Relaxed structures from a DFT study of SiCl4 adsorbed on bare Ru(10-10)

They can include metastable forms and reference structures, such as a clean host or a free molecule. Learned potentials proposed many of the starting structures, and made any amorphous part.

A slab (Cl4Ru64Si), relaxed in r2SCAN+rVV10 with the first 32 atoms held:
69
Lattice="10.788 0 0 -5.394 8.5036 0 0 0 29" pbc="T T F"
Ru 0 1.063 5
Ru 2.697 1.063 5
Ru 5.394 1.063 5
Ru 8.091 1.063 5
Ru -2.697 5.315 5
Ru 0 5.315 5
Ru 2.697 5.315 5
Ru 5.394 5.315 5
Ru -1.349 3.189 5.779
Ru 1.349 3.189 5.779
Ru 4.045 3.189 5.779
Ru 6.743 3.189 5.779
Ru -4.045 7.441 5.779
Ru -1.349 7.441 5.779
Ru 1.349 7.441 5.779
Ru 4.045 7.441 5.779
Ru 1.349 1.063 7.336
Ru 4.045 1.063 7.336
Ru 6.743 1.063 7.336
Ru 9.44 1.063 7.336
Ru -1.349 5.315 7.336
Ru 1.349 5.315 7.336
Ru 4.045 5.315 7.336
Ru 6.743 5.315 7.336
Ru 0 3.189 8.114
Ru 2.697 3.189 8.114
Ru 5.394 3.189 8.114
Ru 8.091 3.189 8.114
Ru -2.697 7.441 8.114
Ru 0 7.441 8.114
Ru 2.697 7.441 8.114
Ru 5.394 7.441 8.114
Ru -0.002 1.064 9.706
Ru 2.696 1.059 9.707
Ru 5.391 1.063 9.711
Ru 8.086 1.057 9.71
Ru -2.697 5.319 9.705
Ru -0.006 5.318 9.683
Ru 2.713 5.316 9.672
Ru 5.391 5.307 9.715
Ru -1.348 3.193 10.484
Ru 1.342 3.191 10.469
Ru 4.041 3.186 10.484
Ru 6.756 3.189 10.472
Ru -1.351 7.436 10.467
Ru 1.346 7.437 10.495
Ru -4.062 7.45 10.474
Ru 4.041 7.452 10.487
Ru 1.392 5.283 11.936
Ru 1.339 1.097 12.008
Ru 4.041 1.06 11.979
Ru 6.743 1.068 12.014
Ru 9.448 1.078 12.026
Ru -1.37 5.312 11.992
Ru 4.067 5.343 11.982
Ru 6.737 5.326 12.007
Ru 2.737 3.154 12.74
Ru 5.393 3.175 12.726
Ru 8.091 3.183 12.695
Ru -2.721 7.405 12.727
Ru 5.391 7.452 12.695
Ru -0.034 3.217 12.768
Ru -0.041 7.446 12.803
Ru 2.733 7.46 12.771
Si 0.977 5.773 14.1
Cl -1.497 8.123 14.634
Cl 4.068 3.208 14.725
Cl 0.109 4.168 15.222
Cl 2.528 6.613 15.306

A slab (Cl4Ru64Si), relaxed in r2SCAN+rVV10 with the first 32 atoms held:
69
Lattice="10.788 0 0 -5.394 8.5036 0 0 0 29" pbc="T T F"
Ru 0 1.063 5
Ru 2.697 1.063 5
Ru 5.394 1.063 5
Ru 8.091 1.063 5
Ru -2.697 5.315 5
Ru 0 5.315 5
Ru 2.697 5.315 5
Ru 5.394 5.315 5
Ru -1.349 3.189 5.779
Ru 1.349 3.189 5.779
Ru 4.045 3.189 5.779
Ru 6.743 3.189 5.779
Ru -4.045 7.441 5.779
Ru -1.349 7.441 5.779
Ru 1.349 7.441 5.779
Ru 4.045 7.441 5.779
Ru 1.349 1.063 7.336
Ru 4.045 1.063 7.336
Ru 6.743 1.063 7.336
Ru 9.44 1.063 7.336
Ru -1.349 5.315 7.336
Ru 1.349 5.315 7.336
Ru 4.045 5.315 7.336
Ru 6.743 5.315 7.336
Ru 0 3.189 8.114
Ru 2.697 3.189 8.114
Ru 5.394 3.189 8.114
Ru 8.091 3.189 8.114
Ru -2.697 7.441 8.114
Ru 0 7.441 8.114
Ru 2.697 7.441 8.114
Ru 5.394 7.441 8.114
Ru 0 1.063 9.715
Ru 2.687 1.055 9.677
Ru 5.394 1.063 9.711
Ru 8.101 1.071 9.678
Ru -2.697 5.315 9.709
Ru -0.003 5.303 9.705
Ru 2.697 5.315 9.707
Ru 5.397 5.327 9.705
Ru -1.356 3.186 10.488
Ru 1.365 3.188 10.46
Ru 4.044 3.181 10.494
Ru 6.734 3.176 10.482
Ru -4.038 7.444 10.488
Ru 1.35 7.449 10.494
Ru 4.028 7.443 10.459
Ru -1.341 7.454 10.482
Ru 9.441 1.018 11.997
Ru 1.348 1.108 11.996
Ru 3.979 1.051 12.043
Ru 6.808 1.076 12.044
Ru -1.348 5.342 11.988
Ru 1.336 5.295 12.004
Ru 4.058 5.335 12.004
Ru 6.743 5.288 11.987
Ru -0.014 3.172 12.733
Ru 2.686 3.224 12.697
Ru 5.372 3.221 12.72
Ru 8.132 3.228 12.737
Ru -2.737 7.401 12.737
Ru 0.022 7.409 12.72
Ru 2.708 7.406 12.697
Ru 5.408 7.457 12.733
Si 5.392 1.064 13.947
Cl -1.326 3.202 14.726
Cl -4.069 7.423 14.727
Cl 5.305 2.735 15.312
Cl 0.091 7.895 15.311

A slab (Cl4Ru64Si), relaxed in r2SCAN+rVV10 with the first 32 atoms held:
69
Lattice="10.788 0 0 -5.394 8.5036 0 0 0 29" pbc="T T F"
Ru 0 1.063 5
Ru 2.697 1.063 5
Ru 5.394 1.063 5
Ru 8.091 1.063 5
Ru -2.697 5.315 5
Ru 0 5.315 5
Ru 2.697 5.315 5
Ru 5.394 5.315 5
Ru -1.349 3.189 5.779
Ru 1.349 3.189 5.779
Ru 4.045 3.189 5.779
Ru 6.743 3.189 5.779
Ru -4.045 7.441 5.779
Ru -1.349 7.441 5.779
Ru 1.349 7.441 5.779
Ru 4.045 7.441 5.779
Ru 1.349 1.063 7.336
Ru 4.045 1.063 7.336
Ru 6.743 1.063 7.336
Ru 9.44 1.063 7.336
Ru -1.349 5.315 7.336
Ru 1.349 5.315 7.336
Ru 4.045 5.315 7.336
Ru 6.743 5.315 7.336
Ru 0 3.189 8.114
Ru 2.697 3.189 8.114
Ru 5.394 3.189 8.114
Ru 8.091 3.189 8.114
Ru -2.697 7.441 8.114
Ru 0 7.441 8.114
Ru 2.697 7.441 8.114
Ru 5.394 7.441 8.114
Ru -0.004 1.063 9.714
Ru 2.691 1.07 9.709
Ru 5.394 1.063 9.706
Ru 8.09 1.066 9.71
Ru -2.697 5.313 9.703
Ru -0.006 5.312 9.681
Ru 2.714 5.314 9.673
Ru 5.39 5.324 9.715
Ru -1.352 3.192 10.464
Ru 1.346 3.192 10.496
Ru 4.04 3.177 10.485
Ru 6.729 3.18 10.477
Ru -4.033 7.44 10.472
Ru -1.347 7.438 10.482
Ru 1.344 7.436 10.468
Ru 4.042 7.45 10.489
Ru 1.391 5.344 11.938
Ru 4.054 1.048 12.026
Ru 6.728 1.024 12.006
Ru 1.355 1.054 12.013
Ru 9.433 1.071 11.999
Ru -1.371 5.32 11.987
Ru 4.066 5.285 11.981
Ru 6.733 5.304 12.007
Ru 5.39 3.177 12.694
Ru 8.061 3.239 12.721
Ru -2.696 7.445 12.696
Ru 2.734 7.468 12.739
Ru 5.395 7.453 12.727
Ru -0.036 3.189 12.792
Ru 2.733 3.171 12.772
Ru -0.034 7.409 12.768
Si 0.974 4.85 14.104
Cl 9.31 2.313 14.534
Cl 4.069 7.358 14.724
Cl 0.119 6.468 15.221
Cl 2.529 4.01 15.309

A slab (Cl4Ru64Si), relaxed in rev-vdW-DF2 with the first 32 atoms held:
69
Lattice="10.8452 0 0 -5.4226 8.5487 0 0 0 29.1537" pbc="T T F"
Ru 0 1.069 5.027
Ru 2.711 1.069 5.027
Ru 5.423 1.069 5.027
Ru 8.134 1.069 5.027
Ru -2.711 5.343 5.027
Ru 0 5.343 5.027
Ru 2.711 5.343 5.027
Ru 5.423 5.343 5.027
Ru -1.356 3.206 5.81
Ru 1.356 3.206 5.81
Ru 4.066 3.206 5.81
Ru 6.779 3.206 5.81
Ru -4.066 7.48 5.81
Ru -1.356 7.48 5.81
Ru 1.356 7.48 5.81
Ru 4.066 7.48 5.81
Ru 1.356 1.069 7.375
Ru 4.066 1.069 7.375
Ru 6.779 1.069 7.375
Ru 9.49 1.069 7.375
Ru -1.356 5.343 7.375
Ru 1.356 5.343 7.375
Ru 4.066 5.343 7.375
Ru 6.779 5.343 7.375
Ru 0 3.206 8.157
Ru 2.711 3.206 8.157
Ru 5.423 3.206 8.157
Ru 8.134 3.206 8.157
Ru -2.711 7.48 8.157
Ru 0 7.48 8.157
Ru 2.711 7.48 8.157
Ru 5.423 7.48 8.157
Ru 2.711 5.343 9.747
Ru 5.423 5.343 9.747
Ru -0.003 1.063 9.75
Ru 2.714 1.075 9.75
Ru 5.42 1.075 9.75
Ru 8.137 1.063 9.75
Ru -2.716 5.343 9.758
Ru 0.005 5.343 9.758
Ru -1.356 3.2 10.533
Ru 1.361 3.205 10.523
Ru 4.067 3.221 10.543
Ru 6.773 3.205 10.523
Ru -4.072 7.481 10.523
Ru -1.356 7.485 10.533
Ru 1.361 7.481 10.523
Ru 4.067 7.465 10.541
Ru 1.337 5.343 12.046
Ru 6.797 5.343 12.046
Ru 9.49 1.043 12.064
Ru 1.356 1.068 12.062
Ru 4.067 1.094 12.064
Ru 6.778 1.068 12.062
Ru -1.356 5.343 12.069
Ru 4.067 5.344 12.122
Ru -0.019 3.203 12.746
Ru 8.153 3.203 12.745
Ru -2.693 7.483 12.746
Ru -0.019 7.483 12.746
Ru 2.661 3.17 12.819
Ru 5.473 3.171 12.819
Ru 2.661 7.516 12.82
Ru 5.473 7.516 12.82
Si 4.066 5.334 14.475
Cl 2.462 3.704 15.14
Cl 5.67 3.704 15.14
Cl 2.46 6.973 15.135
Cl 5.672 6.974 15.135

A slab (Cl4Ru64Si), relaxed in vdW-DF2 with the first 32 atoms held:
69
Lattice="11.1785 0 0 -5.5893 8.8114 0 0 0 30.0498" pbc="T T F"
Ru 0 1.101 5.181
Ru 2.795 1.101 5.181
Ru 5.589 1.101 5.181
Ru 8.384 1.101 5.181
Ru -2.795 5.507 5.181
Ru 0 5.507 5.181
Ru 2.795 5.507 5.181
Ru 5.589 5.507 5.181
Ru -1.398 3.304 5.988
Ru 1.398 3.304 5.988
Ru 4.191 3.304 5.988
Ru 6.987 3.304 5.988
Ru -4.191 7.71 5.988
Ru -1.398 7.71 5.988
Ru 1.398 7.71 5.988
Ru 4.191 7.71 5.988
Ru 1.398 1.101 7.602
Ru 4.191 1.101 7.602
Ru 6.987 1.101 7.602
Ru 9.782 1.101 7.602
Ru -1.398 5.507 7.602
Ru 1.398 5.507 7.602
Ru 4.191 5.507 7.602
Ru 6.987 5.507 7.602
Ru 0 3.304 8.408
Ru 2.795 3.304 8.408
Ru 5.589 3.304 8.408
Ru 8.384 3.304 8.408
Ru -2.795 7.71 8.408
Ru 0 7.71 8.408
Ru 2.795 7.71 8.408
Ru 5.589 7.71 8.408
Ru 0.002 1.104 10.049
Ru 8.382 1.104 10.049
Ru 2.79 5.502 10.038
Ru 5.594 5.502 10.038
Ru 2.795 1.109 10.059
Ru 5.59 1.109 10.059
Ru -2.794 5.516 10.055
Ru -0.001 5.516 10.055
Ru -1.397 3.295 10.841
Ru 1.394 3.306 10.849
Ru 6.99 3.306 10.849
Ru -1.397 7.708 10.846
Ru 4.192 7.705 10.843
Ru 4.192 3.312 10.88
Ru -4.189 7.706 10.86
Ru 1.394 7.706 10.86
Ru 1.392 1.086 12.397
Ru 4.192 1.094 12.449
Ru 6.992 1.086 12.397
Ru 9.781 1.064 12.425
Ru -1.397 5.49 12.429
Ru 1.388 5.495 12.411
Ru 4.192 5.544 12.402
Ru 6.996 5.495 12.411
Ru 0.005 3.334 13.186
Ru 8.379 3.334 13.186
Ru -2.806 7.718 13.195
Ru 0.011 7.718 13.195
Ru 2.761 7.746 13.221
Ru 5.623 7.746 13.221
Ru 2.775 3.297 13.262
Ru 5.609 3.297 13.262
Si 4.192 4.792 14.683
Cl 1.194 2.913 15.261
Cl 7.19 2.912 15.261
Cl -4.154 7.731 15.274
Cl 1.36 7.73 15.274

A slab (Cl4Ru64Si), relaxed in rev-vdW-DF2 with the first 32 atoms held:
69
Lattice="10.8452 0 0 -5.4226 8.5487 0 0 0 29.1537" pbc="T T F"
Ru 0 1.069 5.027
Ru 2.711 1.069 5.027
Ru 5.423 1.069 5.027
Ru 8.134 1.069 5.027
Ru -2.711 5.343 5.027
Ru 0 5.343 5.027
Ru 2.711 5.343 5.027
Ru 5.423 5.343 5.027
Ru -1.356 3.206 5.81
Ru 1.356 3.206 5.81
Ru 4.066 3.206 5.81
Ru 6.779 3.206 5.81
Ru -4.066 7.48 5.81
Ru -1.356 7.48 5.81
Ru 1.356 7.48 5.81
Ru 4.066 7.48 5.81
Ru 1.356 1.069 7.375
Ru 4.066 1.069 7.375
Ru 6.779 1.069 7.375
Ru 9.49 1.069 7.375
Ru -1.356 5.343 7.375
Ru 1.356 5.343 7.375
Ru 4.066 5.343 7.375
Ru 6.779 5.343 7.375
Ru 0 3.206 8.157
Ru 2.711 3.206 8.157
Ru 5.423 3.206 8.157
Ru 8.134 3.206 8.157
Ru -2.711 7.48 8.157
Ru 0 7.48 8.157
Ru 2.711 7.48 8.157
Ru 5.423 7.48 8.157
Ru 2.703 1.062 9.727
Ru 8.143 1.076 9.727
Ru 0 1.069 9.76
Ru 5.423 1.069 9.759
Ru -2.711 5.343 9.754
Ru -0.003 5.333 9.751
Ru 2.711 5.343 9.754
Ru 5.426 5.353 9.751
Ru -1.363 3.203 10.539
Ru 1.372 3.205 10.512
Ru 4.065 3.198 10.544
Ru 6.772 3.193 10.534
Ru -4.06 7.484 10.539
Ru -1.349 7.493 10.534
Ru 1.357 7.488 10.544
Ru 4.051 7.481 10.512
Ru 6.778 5.316 12.045
Ru -1.355 5.371 12.045
Ru 9.49 1.025 12.055
Ru 1.355 1.113 12.055
Ru 4.004 1.058 12.1
Ru 6.842 1.08 12.1
Ru 1.344 5.324 12.063
Ru 4.079 5.362 12.063
Ru -0.013 3.191 12.798
Ru 2.7 3.239 12.763
Ru 5.402 3.241 12.784
Ru 8.175 3.244 12.801
Ru -2.753 7.442 12.802
Ru 0.021 7.446 12.784
Ru 2.723 7.447 12.762
Ru 5.435 7.495 12.798
Si 5.422 1.069 14.02
Cl -1.333 3.22 14.792
Cl -4.09 7.466 14.793
Cl 5.352 2.763 15.39
Cl 0.071 7.925 15.39

A slab (Cl4Ru64Si), relaxed in vdW-DF2 with the first 32 atoms held:
69
Lattice="11.1785 0 0 -5.5893 8.8114 0 0 0 30.0498" pbc="T T F"
Ru 0 1.101 5.181
Ru 2.795 1.101 5.181
Ru 5.589 1.101 5.181
Ru 8.384 1.101 5.181
Ru -2.795 5.507 5.181
Ru 0 5.507 5.181
Ru 2.795 5.507 5.181
Ru 5.589 5.507 5.181
Ru -1.398 3.304 5.988
Ru 1.398 3.304 5.988
Ru 4.191 3.304 5.988
Ru 6.987 3.304 5.988
Ru -4.191 7.71 5.988
Ru -1.398 7.71 5.988
Ru 1.398 7.71 5.988
Ru 4.191 7.71 5.988
Ru 1.398 1.101 7.602
Ru 4.191 1.101 7.602
Ru 6.987 1.101 7.602
Ru 9.782 1.101 7.602
Ru -1.398 5.507 7.602
Ru 1.398 5.507 7.602
Ru 4.191 5.507 7.602
Ru 6.987 5.507 7.602
Ru 0 3.304 8.408
Ru 2.795 3.304 8.408
Ru 5.589 3.304 8.408
Ru 8.384 3.304 8.408
Ru -2.795 7.71 8.408
Ru 0 7.71 8.408
Ru 2.795 7.71 8.408
Ru 5.589 7.71 8.408
Ru 2.786 1.096 10.024
Ru 8.393 1.108 10.024
Ru 0 1.102 10.063
Ru 5.589 1.102 10.063
Ru -2.795 5.508 10.054
Ru -0.004 5.498 10.051
Ru 2.795 5.508 10.053
Ru 5.593 5.517 10.051
Ru 1.413 3.303 10.832
Ru 4.176 7.712 10.832
Ru -1.406 3.3 10.864
Ru 4.19 3.291 10.871
Ru 6.982 3.285 10.865
Ru -4.184 7.715 10.864
Ru -1.393 7.73 10.865
Ru 1.4 7.723 10.871
Ru 9.774 1.051 12.428
Ru 1.405 1.152 12.428
Ru -1.394 5.539 12.414
Ru 1.383 5.486 12.437
Ru 4.206 5.529 12.437
Ru 6.983 5.476 12.414
Ru 4.123 1.09 12.508
Ru 7.055 1.114 12.509
Ru -0.006 3.279 13.195
Ru 2.78 3.347 13.151
Ru 5.564 3.351 13.169
Ru 8.427 3.358 13.196
Ru -2.838 7.656 13.196
Ru 0.025 7.664 13.169
Ru 2.81 7.668 13.151
Ru 5.595 7.736 13.195
Si 5.589 1.102 14.45
Cl -1.367 3.32 15.265
Cl -4.222 7.697 15.265
Cl 5.531 2.79 15.882
Cl 0.057 8.225 15.882
